Relaxed structures: P63cm GdInO3(10-10) on Fm-3m LaP(100)

1 cell of GdInO3(10-10) on 4 of LaP(100), with [1-210] along [001]; the film is strained by −1.6% and −4.3% in the plane and +3.3% along its normal. The learned potential PET-MAD placed the film on the substrate, for up to three pairs of terminations. DFT then relaxed up to 6 Å on each side of the interface, with the rest of the substrate held and the rest of the film rigid, and the same atoms of each slab alone.

The interface (24 Gd, 24 In, 32 La, 72 O and 32 P atoms), relaxed in r2SCAN+rVV10:
184
Lattice="4.2778 4.2778 0 -8.5556 8.5556 0 0 0 57.6" pbc="T T F"
P -0.001 0.009 6.703
P -4.279 4.287 6.703
P -0.001 4.287 6.703
P -4.279 8.565 6.703
La -2.137 2.151 6.754
La 2.141 2.151 6.754
La -6.415 6.429 6.754
La -2.137 6.429 6.754
La 0.003 0.008 9.698
P 2.133 2.144 9.665
La -4.275 4.286 9.698
La 0.003 4.286 9.698
P -2.145 6.421 9.665
P 2.133 6.421 9.665
La -4.275 8.564 9.698
P -2.145 10.699 9.665
P 0 0 12.678
La -2.139 2.139 12.678
La 2.139 2.139 12.678
P -4.278 4.278 12.678
P 0 4.278 12.678
La -6.417 6.417 12.678
La -2.139 6.417 12.678
P -4.278 8.556 12.678
La 0 0 15.703
P -2.139 2.139 15.703
P 2.139 2.139 15.703
La -4.278 4.278 15.703
La 0 4.278 15.703
P -6.417 6.417 15.703
P -2.139 6.417 15.703
La -4.278 8.556 15.703
P 0 0 18.727
La -2.139 2.139 18.727
La 2.139 2.139 18.727
P -4.278 4.278 18.727
P 0 4.278 18.727
La -6.417 6.417 18.727
La -2.139 6.417 18.727
P -4.278 8.556 18.727
La 0 0 21.752
P -2.139 2.139 21.752
P 2.139 2.139 21.752
La -4.278 4.278 21.752
La 0 4.278 21.752
P -6.417 6.417 21.752
P -2.139 6.417 21.752
La -4.278 8.556 21.752
P -0.001 0.006 24.79
La 2.142 2.141 24.754
P -0.021 4.245 24.774
La -6.395 6.438 24.752
La -2.143 6.411 24.754
La 2.115 6.392 24.752
P -4.248 8.574 24.773
P -0.009 8.554 24.79
La -0.079 4.187 27.744
P -2.134 6.381 27.673
La -4.192 8.63 27.744
P -6.387 10.684 27.673
P 2.073 6.392 27.768
P -6.397 6.477 27.767
La -0.016 8.522 28.157
La -8.527 8.567 28.158
O 0.244 3.989 30.199
O 3.067 4.295 30.162
O -4.301 5.482 30.162
In 1.505 5.804 30.178
In -5.811 7.044 30.177
O -3.996 8.305 30.199
Gd 1.989 2.334 30.477
Gd -2.341 6.561 30.477
O -0.142 7.078 30.451
O -7.085 8.691 30.451
O -2.211 4.968 32.038
O -4.975 10.76 32.041
In -0.695 3.598 32.092
O -6.163 6.229 32.115
O 2.319 6.155 32.117
In -3.606 9.243 32.092
Gd -0.114 0.142 32.172
Gd -0.148 8.663 32.171
O 0.818 2.216 32.401
O -2.222 7.732 32.4
O 2.794 4.152 34.036
O -0.315 4.468 34.036
In 1.435 5.697 34.018
O -4.158 5.754 34.035
In -5.707 7.11 34.016
O -4.48 8.862 34.035
Gd -1.954 6.205 34.09
O 0.134 7.284 34.062
O -7.291 8.415 34.06
Gd -6.212 10.504 34.092
O 0.827 2.169 35.766
O -2.192 7.709 35.768
In -0.724 3.559 35.928
Gd -4.411 4.425 35.93
Gd 4.128 4.408 35.929
O 2.314 6.117 35.935
O -6.13 6.227 35.93
In -3.574 9.263 35.929
O -2.212 4.986 36.104
O -4.97 10.777 36.102
O -0.074 7.124 37.645
O -7.109 8.639 37.643
Gd 1.988 2.27 37.817
O 0.175 3.978 37.813
In 1.415 5.698 37.82
Gd -2.272 6.564 37.816
In -5.713 7.125 37.814
O -3.99 8.365 37.814
O 2.966 4.309 37.98
O -4.331 5.569 37.979
O 0.646 1.987 39.703
In -0.718 3.556 39.703
Gd -4.105 4.106 39.703
O -2.016 5.169 39.704
O 1.804 6.637 39.704
O -6.64 6.745 39.701
O -2.004 7.883 39.703
Gd -8.381 8.382 39.701
In -3.568 9.26 39.701
O -5.163 10.586 39.702
O 2.966 4.308 41.425
O -4.331 5.57 41.427
Gd 1.989 2.269 41.588
O 0.175 3.978 41.594
In 1.415 5.698 41.587
Gd -2.272 6.564 41.589
In -5.713 7.124 41.588
O -3.991 8.366 41.589
O -0.073 7.125 41.763
O -7.109 8.638 41.762
O -2.213 4.985 43.304
O -4.97 10.778 43.302
In -0.724 3.559 43.479
Gd -4.411 4.425 43.476
Gd 4.127 4.409 43.476
O 2.314 6.117 43.472
O -6.129 6.226 43.473
In -3.574 9.264 43.473
O 0.827 2.17 43.639
O -2.192 7.708 43.638
O 2.785 4.126 45.362
O -0.335 4.498 45.363
O -4.143 5.744 45.363
In 1.421 5.695 45.363
Gd -1.966 6.245 45.362
In -5.707 7.121 45.361
O 0.123 7.308 45.364
O -7.301 8.447 45.362
O -4.501 8.883 45.36
Gd -6.242 10.521 45.361
O 0.824 2.178 47.045
O -2.18 7.727 47.047
In -0.738 3.546 47.215
Gd -4.42 4.43 47.191
Gd 4.121 4.419 47.185
In -3.552 9.287 47.213
O 2.295 6.108 47.251
O -6.114 6.256 47.251
O -2.215 4.976 47.4
O -4.977 10.768 47.396
O -0.109 7.1 48.883
O -7.104 8.661 48.879
Gd 2.003 2.283 49.128
O 0.207 3.915 49.069
In 1.381 5.645 49.126
Gd -2.286 6.549 49.131
In -5.65 7.171 49.124
O -3.919 8.344 49.068
O 2.996 4.31 49.228
O -4.314 5.555 49.232
Gd -8.275 8.343 50.731
Gd 0.209 8.27 50.735
O -2.037 5.006 50.821
O -5.011 10.588 50.818
In -0.854 3.369 50.861
In -3.373 9.407 50.858
O 0.546 1.941 51.037
O 1.638 6.531 50.987
O -6.536 6.917 50.984
O -1.945 8.008 51.04

The strained slab of P63cm GdInO3(10-10) alone (24 Gd, 24 In and 72 O atoms), relaxed in r2SCAN+rVV10:
120
Lattice="4.2778 4.2778 0 -8.5556 8.5556 0 0 0 34.56" pbc="T T F"
O 2.896 4.346 6.791
O -4.358 5.649 6.79
O 0.135 3.8 6.915
O -3.813 8.409 6.915
In 1.29 5.562 7.019
In -5.574 7.254 7.018
Gd 1.917 2.321 7.098
Gd -2.333 6.628 7.097
O -0.116 6.974 7.095
O -6.986 8.66 7.096
O -2.226 5.011 8.634
O -5.023 10.771 8.637
In -0.773 3.54 8.765
Gd -4.414 4.42 8.77
Gd 4.125 4.403 8.771
O 2.284 6.119 8.843
O -6.131 6.258 8.841
In -3.553 9.316 8.766
O 0.826 2.174 9.016
O -2.184 7.719 9.015
O 2.798 4.132 10.684
O -0.34 4.44 10.672
O -4.143 5.746 10.682
In 1.412 5.669 10.71
Gd -1.948 6.208 10.721
In -5.683 7.128 10.709
O 0.136 7.286 10.703
O -7.297 8.409 10.7
O -4.457 8.883 10.672
Gd -6.219 10.493 10.723
O 0.833 2.159 12.417
O -2.186 7.698 12.419
In -0.718 3.548 12.579
Gd -4.405 4.414 12.581
Gd 4.134 4.398 12.58
O 2.32 6.106 12.586
O -6.124 6.216 12.581
In -3.568 9.253 12.58
O -2.205 4.975 12.755
O -4.964 10.767 12.754
O -0.067 7.114 14.296
O -7.103 8.629 14.294
Gd 1.995 2.259 14.468
O 0.182 3.967 14.464
In 1.421 5.688 14.471
Gd -2.266 6.553 14.468
In -5.707 7.114 14.465
O -3.984 8.354 14.465
O 2.973 4.298 14.631
O -4.325 5.559 14.63
O 0.653 1.977 16.354
In -0.711 3.545 16.355
O -2.01 5.159 16.355
O 1.81 6.627 16.355
O -6.634 6.734 16.352
O -1.998 7.872 16.354
Gd 0.179 8.374 16.354
In -3.561 9.249 16.352
O -5.156 10.576 16.354
Gd -4.097 12.649 16.352
O 2.972 4.298 18.076
O -4.325 5.559 18.078
Gd 1.995 2.259 18.239
O 0.181 3.967 18.245
In 1.421 5.687 18.238
Gd -2.266 6.553 18.24
In -5.707 7.114 18.239
O -3.985 8.355 18.24
O -0.066 7.114 18.414
O -7.103 8.628 18.413
O -2.206 4.975 19.955
O -4.964 10.768 19.953
In -0.718 3.549 20.13
Gd -4.405 4.414 20.127
Gd 4.134 4.398 20.127
O 2.321 6.106 20.123
O -6.123 6.215 20.124
In -3.568 9.253 20.124
O 0.834 2.159 20.29
O -2.186 7.698 20.289
O 2.792 4.115 22.013
O -0.329 4.488 22.014
O -4.137 5.733 22.014
In 1.427 5.684 22.014
Gd -1.96 6.235 22.013
In -5.7 7.11 22.012
O 0.129 7.297 22.015
O -7.295 8.437 22.013
O -4.495 8.873 22.011
Gd -6.236 10.51 22.012
O 0.83 2.167 23.696
O -2.174 7.716 23.698
Gd -4.413 4.42 23.842
Gd 4.127 4.408 23.836
In -0.732 3.536 23.866
O 2.301 6.097 23.902
O -6.107 6.246 23.902
In -3.545 9.276 23.864
O -4.971 10.757 24.047
O -2.208 4.966 24.052
O -0.103 7.089 25.535
O -7.098 8.65 25.529
O 0.213 3.904 25.72
O -3.912 8.333 25.719
Gd 2.009 2.272 25.779
In 1.387 5.635 25.777
Gd -2.28 6.538 25.782
In -5.644 7.16 25.775
O 3.002 4.3 25.88
O -4.308 5.545 25.883
Gd -8.269 8.332 27.382
Gd 0.215 8.26 27.386
In -0.847 3.358 27.512
O -2.031 4.995 27.472
In -3.366 9.397 27.509
O -5.005 10.577 27.469
O 1.644 6.52 27.638
O -6.529 6.907 27.635
O 0.552 1.93 27.688
O -1.939 7.998 27.691

The interface (24 Gd, 24 In, 32 La, 72 O and 32 P atoms), relaxed in r2SCAN+rVV10:
184
Lattice="4.2778 4.2778 0 -8.5556 8.5556 0 0 0 57.6" pbc="T T F"
P -0.001 0.009 6.688
La -2.137 2.151 6.739
La 2.141 2.151 6.739
P -4.279 4.287 6.688
P -0.001 4.287 6.688
La -6.415 6.429 6.739
La -2.137 6.429 6.739
P -4.279 8.565 6.688
La 0.003 0.008 9.683
P 2.133 2.144 9.65
La -4.275 4.286 9.683
La 0.003 4.286 9.683
P -2.145 6.421 9.65
P 2.133 6.421 9.65
La -4.275 8.564 9.683
P -2.145 10.699 9.65
P 0 0 12.663
La -2.139 2.139 12.663
La 2.139 2.139 12.663
P -4.278 4.278 12.663
P 0 4.278 12.663
La -6.417 6.417 12.663
La -2.139 6.417 12.663
P -4.278 8.556 12.663
La 0 0 15.688
P -2.139 2.139 15.688
P 2.139 2.139 15.688
La -4.278 4.278 15.688
La 0 4.278 15.688
P -6.417 6.417 15.688
P -2.139 6.417 15.688
La -4.278 8.556 15.688
P 0 0 18.712
La -2.139 2.139 18.712
La 2.139 2.139 18.712
P -4.278 4.278 18.712
P 0 4.278 18.712
La -6.417 6.417 18.712
La -2.139 6.417 18.712
P -4.278 8.556 18.712
La 0 0 21.737
P -2.139 2.139 21.737
P 2.139 2.139 21.737
La -4.278 4.278 21.737
La 0 4.278 21.737
P -6.417 6.417 21.737
P -2.139 6.417 21.737
La -4.278 8.556 21.737
La -2.137 2.148 24.74
La -2.156 6.394 24.738
La -6.397 10.709 24.737
La -2.151 10.69 24.739
P 0.019 0.02 24.767
P 0.016 4.282 24.777
P -4.285 8.536 24.777
P -0.022 8.534 24.768
La 0.046 0.08 27.733
P -2.107 2.208 27.656
La -0.085 8.504 27.733
P -2.213 10.657 27.655
P -2.145 6.376 27.763
P -6.382 10.695 27.762
La 0.062 4.297 28.176
La -4.303 8.488 28.175
O 1.503 4.41 30.194
In -2.703 5.767 30.162
O -4.417 7.047 30.193
O -8.296 8.296 30.198
O 0.252 8.289 30.201
In -5.774 11.252 30.162
O -1.178 4.275 30.342
O -4.282 9.728 30.341
Gd 1.944 6.604 30.457
Gd -2.332 10.883 30.456
In 0.647 0.683 32.087
O 1.931 2.398 32.105
Gd 0.224 4.085 32.143
O -2.406 6.617 32.105
In -0.69 7.9 32.091
Gd -4.091 8.325 32.141
O -0.902 2.029 32.186
O 0.604 6.297 32.217
O -6.303 7.947 32.213
O -2.035 9.45 32.184
O -1.308 4.333 33.864
O -4.339 9.855 33.865
In -2.843 5.708 34.003
O 0.159 8.284 34.034
O -8.297 8.387 34.027
In -5.719 11.386 34.004
Gd -6.567 6.578 34.066
Gd 1.972 6.561 34.07
O 1.45 4.328 34.198
O -4.334 7.101 34.197
O -0.699 2.229 35.741
O -2.219 9.269 35.743
In 0.697 0.714 35.912
Gd -0.157 4.415 35.915
O -1.97 6.123 35.911
In -0.73 7.843 35.918
Gd -4.418 8.709 35.915
O -6.136 10.509 35.912
O 0.821 6.453 36.078
O -6.477 7.714 36.077
O -0.23 0.334 37.799
Gd -1.971 1.971 37.8
In 2.843 2.849 37.8
O -1.499 4.132 37.801
O 1.248 4.176 37.801
In -2.863 5.701 37.802
Gd -6.251 6.251 37.801
O -4.161 7.314 37.803
O -0.342 8.782 37.802
O -4.149 10.028 37.801
O 0.821 6.453 39.523
O -6.477 7.715 39.525
In 0.697 0.714 39.686
Gd -0.156 4.414 39.686
O -1.97 6.123 39.692
In -0.73 7.843 39.685
Gd -4.418 8.709 39.688
O -6.137 10.51 39.687
O -0.699 2.227 39.86
O -2.218 9.27 39.861
O 1.44 4.367 41.401
O -4.358 7.13 41.403
In 2.836 2.853 41.571
In -2.869 5.704 41.577
Gd -6.557 6.57 41.574
Gd 1.982 6.553 41.574
O 0.169 8.262 41.57
O -8.274 8.37 41.572
O -1.318 4.314 41.738
O -4.338 9.853 41.736
In 0.704 0.71 43.459
O -0.891 2.037 43.46
O 1.909 2.473 43.458
Gd 0.168 4.11 43.459
O 0.64 6.271 43.461
O -2.481 6.643 43.461
In -0.724 7.84 43.461
O -6.288 7.889 43.461
Gd -4.112 8.39 43.46
O -2.022 9.453 43.462
O -1.318 4.314 45.182
O -4.338 9.854 45.184
In 2.836 2.852 45.346
In -2.869 5.704 45.345
Gd -6.557 6.57 45.347
Gd 1.982 6.553 45.345
O -8.276 8.371 45.347
O 0.168 8.262 45.352
O 1.44 4.366 45.519
O -4.357 7.131 45.521
O -0.711 2.212 47.022
O -2.218 9.263 47.023
In 0.712 0.732 47.198
Gd -0.161 4.405 47.166
O -1.994 6.122 47.228
In -0.747 7.832 47.203
Gd -4.412 8.713 47.17
O -6.136 10.541 47.231
O 0.812 6.452 47.374
O -6.459 7.735 47.372
O -1.51 4.096 48.994
O -4.103 10.061 48.997
O -0.228 0.348 49.054
In 2.87 2.892 49.114
O 1.224 4.179 49.082
In -2.901 5.675 49.113
Gd 2.296 6.223 49.107
Gd -6.23 6.255 49.111
O -4.186 7.324 49.085
O -0.358 8.776 49.054
Gd -0.267 4.421 50.731
Gd -4.427 8.816 50.734
O 0.751 6.447 50.783
In -0.861 7.667 50.845
O -6.453 7.797 50.788
In -7.674 9.409 50.844
O -2.009 5.906 50.979
O -5.913 10.559 50.981
O -0.516 2.275 51.061
O -2.281 9.067 51.063

The strained slab of P63cm GdInO3(10-10) alone (24 Gd, 24 In and 72 O atoms), relaxed in r2SCAN+rVV10:
120
Lattice="4.2778 4.2778 0 -8.5556 8.5556 0 0 0 34.56" pbc="T T F"
O 1.611 4.363 6.783
O -4.377 6.931 6.782
O 0.141 8.065 6.89
O -8.081 8.401 6.886
O -1.357 4.308 7.048
In -2.965 5.529 7.006
O -4.322 9.898 7.047
In -5.544 11.506 7.005
Gd 1.882 6.543 7.076
Gd -6.556 6.659 7.074
Gd 0.176 4.065 8.745
Gd -4.078 8.365 8.743
In 0.729 0.733 8.753
O -0.922 2.011 8.772
O 1.936 2.454 8.816
O -2.469 6.604 8.816
In -0.748 7.81 8.757
O -6.255 7.903 8.848
O -2.024 9.463 8.77
O 0.64 6.241 8.852
O -1.313 4.319 10.505
O -4.332 9.852 10.506
In -2.871 5.68 10.685
Gd 1.982 6.535 10.708
Gd -6.548 6.561 10.704
O 0.14 8.244 10.665
O -8.265 8.399 10.658
In -5.699 11.407 10.686
O 1.44 4.324 10.854
O -4.337 7.104 10.853
O -0.694 2.216 12.39
O -2.214 9.256 12.392
In 0.702 0.701 12.561
Gd -0.152 4.402 12.564
O -1.965 6.11 12.56
In -0.725 7.83 12.567
Gd -4.412 8.696 12.564
O -6.13 10.496 12.561
O 0.826 6.44 12.727
O -6.471 7.701 12.726
O -0.224 0.321 14.448
O 1.253 4.162 14.45
Gd 2.312 6.236 14.449
Gd -1.967 10.516 14.45
In -5.708 11.392 14.448
O -1.494 4.119 14.45
In -2.858 5.688 14.451
O -4.156 7.301 14.452
O -0.336 8.769 14.451
O -4.144 10.015 14.45
O 0.826 6.44 16.172
O -6.471 7.702 16.174
In 0.702 0.701 16.335
Gd -0.151 4.401 16.335
O -1.965 6.11 16.341
In -0.725 7.83 16.334
Gd -4.412 8.695 16.337
O -6.131 10.497 16.336
O -0.693 2.214 16.509
O -2.213 9.257 16.51
O 1.445 4.354 18.049
O -4.353 7.117 18.052
In 2.841 2.84 18.22
In -2.864 5.691 18.226
Gd 1.987 6.54 18.223
Gd -6.551 6.557 18.223
O 0.174 8.249 18.219
O -8.269 8.357 18.221
O -1.313 4.301 18.387
O -4.332 9.84 18.385
O -0.886 2.024 20.109
O 1.914 2.46 20.107
Gd 0.173 4.097 20.108
O 0.645 6.258 20.11
O -2.475 6.63 20.11
In -0.719 7.827 20.11
O -6.283 7.876 20.11
Gd -4.106 8.377 20.109
In -7.847 9.253 20.108
O -2.017 9.44 20.111
O -1.313 4.301 21.831
O -4.332 9.841 21.833
In 2.841 2.84 21.994
In -2.864 5.691 21.994
Gd 1.988 6.54 21.994
Gd -6.551 6.557 21.996
O 0.174 8.249 22.001
O -8.27 8.358 21.996
O 1.445 4.353 22.168
O -4.352 7.118 22.169
O -0.706 2.199 23.671
O -2.213 9.25 23.672
In 0.717 0.719 23.847
Gd -0.156 4.392 23.815
Gd -4.406 8.7 23.819
O -1.989 6.109 23.877
In -0.741 7.819 23.851
O -6.131 10.528 23.88
O 0.817 6.439 24.023
O -6.453 7.722 24.021
O -1.505 4.083 25.642
O -4.097 10.048 25.646
O -0.222 0.335 25.703
O 1.229 4.167 25.73
O -4.18 7.311 25.734
O -0.353 8.763 25.703
In 2.876 2.879 25.763
In -2.896 5.662 25.762
Gd -6.224 6.242 25.76
Gd 2.301 6.21 25.756
Gd -0.261 4.408 27.379
O 0.756 6.434 27.432
O -6.448 7.784 27.437
Gd -4.422 8.803 27.383
In -0.856 7.654 27.494
In -7.669 9.396 27.493
O -2.004 5.893 27.628
O -5.907 10.546 27.63
O -0.511 2.262 27.71
O -2.275 9.054 27.712

The interface (24 Gd, 24 In, 32 La, 72 O and 32 P atoms), relaxed in r2SCAN+rVV10:
184
Lattice="4.2778 4.2778 0 -8.5556 8.5556 0 0 0 57.6" pbc="T T F"
P -0.001 0.009 6.691
La -2.137 2.151 6.742
La 2.141 2.151 6.742
P -4.279 4.287 6.691
P -0.001 4.287 6.691
La -6.415 6.429 6.742
La -2.137 6.429 6.742
P -4.279 8.565 6.691
La 0.003 0.008 9.685
P 2.133 2.144 9.653
La -4.275 4.286 9.685
La 0.003 4.286 9.685
P -2.145 6.421 9.653
P 2.133 6.421 9.653
La -4.275 8.564 9.685
P -2.145 10.699 9.653
P 0 0 12.665
La -2.139 2.139 12.665
La 2.139 2.139 12.665
P -4.278 4.278 12.665
P 0 4.278 12.665
La -6.417 6.417 12.665
La -2.139 6.417 12.665
P -4.278 8.556 12.665
La 0 0 15.69
P -2.139 2.139 15.69
P 2.139 2.139 15.69
La -4.278 4.278 15.69
La 0 4.278 15.69
P -6.417 6.417 15.69
P -2.139 6.417 15.69
La -4.278 8.556 15.69
P 0 0 18.715
La -2.139 2.139 18.715
La 2.139 2.139 18.715
P -4.278 4.278 18.715
P 0 4.278 18.715
La -6.417 6.417 18.715
La -2.139 6.417 18.715
P -4.278 8.556 18.715
La 0 0 21.74
P -2.139 2.139 21.74
P 2.139 2.139 21.74
La -4.278 4.278 21.74
La 0 4.278 21.74
P -6.417 6.417 21.74
P -2.139 6.417 21.74
La -4.278 8.556 21.74
La 2.16 2.159 24.738
La -6.404 6.418 24.742
La -2.16 6.394 24.738
La 2.137 6.402 24.742
P -0.015 4.266 24.775
P -0.022 8.529 24.766
P -8.531 8.577 24.766
P -4.267 8.569 24.775
P 2.099 6.341 27.657
P -6.345 6.454 27.656
La -0.058 8.459 27.73
La -8.462 8.611 27.73
P 2.166 2.173 27.752
P -2.175 6.386 27.752
La -0.06 4.242 28.173
La -4.245 8.613 28.172
In 2.72 2.787 30.149
In -2.79 5.832 30.149
O -0.266 0.297 30.194
O -1.508 4.122 30.212
O -0.299 8.818 30.194
O -4.126 10.061 30.211
O 1.169 4.242 30.319
O -4.246 7.383 30.317
Gd -6.207 6.225 30.458
Gd 2.327 6.204 30.459
O 0.8 6.512 32.026
O -6.516 7.752 32.024
In 0.654 0.72 32.084
Gd -0.23 4.466 32.13
O -1.994 6.178 32.095
In -0.723 7.897 32.085
Gd -4.469 8.782 32.128
O -6.182 10.546 32.094
O -0.71 2.236 32.365
O -2.239 9.26 32.362
O 1.385 4.39 33.845
O -4.392 7.17 33.843
In 2.783 2.908 33.993
In -2.914 5.768 33.994
O 0.121 8.313 34.016
O -8.319 8.429 34.013
Gd -6.604 6.615 34.061
Gd 1.934 6.603 34.065
O -1.372 4.402 34.19
O -4.404 9.924 34.191
In 0.662 0.751 35.905
O -0.932 2.078 35.906
O 1.868 2.514 35.904
Gd 0.127 4.152 35.905
O 0.599 6.312 35.907
O -2.522 6.684 35.907
O -6.329 7.93 35.907
In -0.765 7.881 35.907
Gd -4.153 8.431 35.907
O -2.063 9.494 35.908
O -1.359 4.356 37.629
O -4.379 9.895 37.631
In 2.794 2.894 37.792
In -2.91 5.745 37.791
Gd -6.598 6.611 37.793
Gd 1.941 6.595 37.792
O 0.127 8.303 37.798
O -8.317 8.413 37.793
O 1.399 4.408 37.966
O -4.398 7.172 37.967
O -0.74 2.27 39.506
O -2.26 9.31 39.508
In 0.656 0.755 39.677
Gd -0.198 4.456 39.68
O -2.011 6.164 39.676
In -0.771 7.884 39.683
Gd -4.459 8.75 39.679
O -6.177 10.551 39.677
O 0.78 6.495 39.843
O -6.518 7.756 39.842
O -0.271 0.375 41.564
Gd -2.012 2.013 41.565
In 2.801 2.89 41.564
O -1.54 4.173 41.566
O 1.207 4.217 41.566
In -2.904 5.742 41.567
Gd -6.292 6.293 41.566
O -4.202 7.355 41.568
O -0.383 8.823 41.567
O -4.191 10.069 41.566
O 0.78 6.494 43.288
O -6.518 7.756 43.29
In 0.656 0.755 43.451
Gd -0.197 4.456 43.451
O -2.011 6.164 43.457
In -0.772 7.884 43.45
Gd -4.459 8.75 43.453
O -6.178 10.552 43.452
O -0.74 2.269 43.625
O -2.259 9.311 43.626
O 1.399 4.409 45.165
O -4.399 7.172 45.167
In 2.795 2.894 45.336
In -2.91 5.745 45.342
Gd -6.598 6.611 45.339
Gd 1.941 6.595 45.339
O 0.128 8.303 45.335
O -8.316 8.412 45.336
O -1.359 4.356 45.502
O -4.379 9.895 45.501
In 0.683 0.774 47.184
O -0.931 2.066 47.188
O 1.886 2.529 47.225
Gd 0.139 4.139 47.162
O 0.609 6.316 47.205
O -2.54 6.657 47.228
O -6.324 7.938 47.207
In -0.786 7.861 47.186
Gd -4.145 8.41 47.166
O -2.075 9.478 47.187
O -1.377 4.354 48.839
O -4.361 9.926 48.842
O 0.099 8.308 49.037
O -8.316 8.447 49.037
In 2.814 2.964 49.109
In -2.973 5.732 49.113
Gd -6.608 6.615 49.093
Gd 1.934 6.601 49.09
O 1.352 4.432 49.226
O -4.44 7.197 49.232
Gd -0.281 4.529 50.716
Gd -4.537 8.831 50.72
In 0.803 0.917 50.844
O -0.605 2.334 50.763
In -0.924 7.745 50.846
O -2.341 9.154 50.765
O -2.064 5.97 50.963
O 0.679 6.52 51.046
O -6.529 7.869 51.05
O -5.977 10.613 50.962

The strained slab of P63cm GdInO3(10-10) alone (24 Gd, 24 In and 72 O atoms), relaxed in r2SCAN+rVV10:
120
Lattice="4.2778 4.2778 0 -8.5556 8.5556 0 0 0 34.56" pbc="T T F"
O -1.625 4.161 6.798
O -4.166 10.176 6.796
O -0.167 0.51 6.883
O -0.514 8.716 6.884
In 2.97 3.021 6.989
O 1.336 4.203 7.01
In -3.026 5.58 6.99
O -4.208 7.215 7.007
Gd -1.907 1.98 7.073
Gd -1.985 10.456 7.071
O 0.823 6.515 8.625
O -6.52 7.727 8.622
In 0.713 0.794 8.745
Gd -0.19 4.471 8.722
In -0.799 7.837 8.746
Gd -4.476 8.739 8.719
O -1.992 6.111 8.8
O -6.116 10.541 8.799
O -0.742 2.274 8.97
O -2.279 9.291 8.967
O 1.392 4.382 10.477
O -4.385 7.162 10.475
O 0.097 8.289 10.642
O -8.296 8.452 10.639
In 2.815 2.914 10.669
In -2.922 5.735 10.67
Gd -6.603 6.614 10.687
Gd 1.934 6.601 10.691
O -1.36 4.38 10.833
O -4.383 9.91 10.833
In 0.666 0.747 12.547
O -0.929 2.073 12.548
O 1.871 2.51 12.547
Gd 0.13 4.147 12.547
O 0.602 6.308 12.549
O -2.519 6.68 12.55
O -6.326 7.925 12.549
In -0.762 7.876 12.549
Gd -4.149 8.427 12.549
O -2.06 9.489 12.55
O -1.356 4.351 14.271
O -4.376 9.89 14.273
In 2.798 2.889 14.434
In -2.907 5.74 14.433
Gd -6.594 6.606 14.435
Gd 1.945 6.59 14.434
O 0.131 8.298 14.44
O -8.313 8.408 14.435
O 1.402 4.403 14.608
O -4.395 7.167 14.609
O -0.737 2.265 16.148
O -2.257 9.306 16.15
In 0.659 0.751 16.319
Gd -0.195 4.451 16.322
O -2.008 6.159 16.318
In -0.768 7.88 16.325
Gd -4.456 8.745 16.322
O -6.173 10.546 16.319
O 0.783 6.49 16.485
O -6.515 7.751 16.484
O -0.268 0.371 18.206
In 2.805 2.886 18.206
O -1.537 4.169 18.208
O 1.21 4.212 18.208
In -2.901 5.737 18.209
Gd -6.288 6.288 18.208
Gd 2.269 6.286 18.207
O -4.199 7.351 18.21
O -0.38 8.819 18.209
O -4.187 10.064 18.208
O 0.783 6.49 19.93
O -6.515 7.751 19.932
In 0.659 0.75 20.093
Gd -0.194 4.451 20.093
O -2.008 6.159 20.099
In -0.768 7.879 20.092
Gd -4.455 8.745 20.095
O -6.175 10.547 20.094
O -0.737 2.264 20.267
O -2.256 9.306 20.268
O 1.402 4.404 21.808
O -4.396 7.167 21.809
In 2.798 2.889 21.978
In -2.907 5.741 21.984
Gd -6.595 6.606 21.981
Gd 1.944 6.59 21.981
O 0.131 8.298 21.977
O -8.312 8.407 21.979
O -1.356 4.351 22.145
O -4.376 9.89 22.143
In 0.686 0.769 23.827
O -0.928 2.061 23.83
Gd 0.143 4.135 23.804
O 0.612 6.312 23.847
O -6.321 7.933 23.849
In -0.783 7.857 23.828
Gd -4.142 8.406 23.808
O -2.071 9.473 23.829
O 1.889 2.525 23.867
O -2.537 6.652 23.87
O -1.374 4.349 25.481
O -4.358 9.921 25.484
Gd -6.605 6.61 25.736
Gd 1.938 6.596 25.732
O 0.102 8.304 25.679
O -8.313 8.443 25.679
In 2.817 2.959 25.751
In -2.97 5.727 25.755
O 1.355 4.427 25.868
O -4.437 7.192 25.874
O -0.602 2.329 27.405
Gd -0.277 4.524 27.358
Gd -4.534 8.826 27.362
O -2.338 9.149 27.407
In 0.806 0.912 27.486
In -0.921 7.74 27.488
O -2.061 5.966 27.605
O -5.974 10.608 27.604
O 0.682 6.515 27.688
O -6.525 7.864 27.692
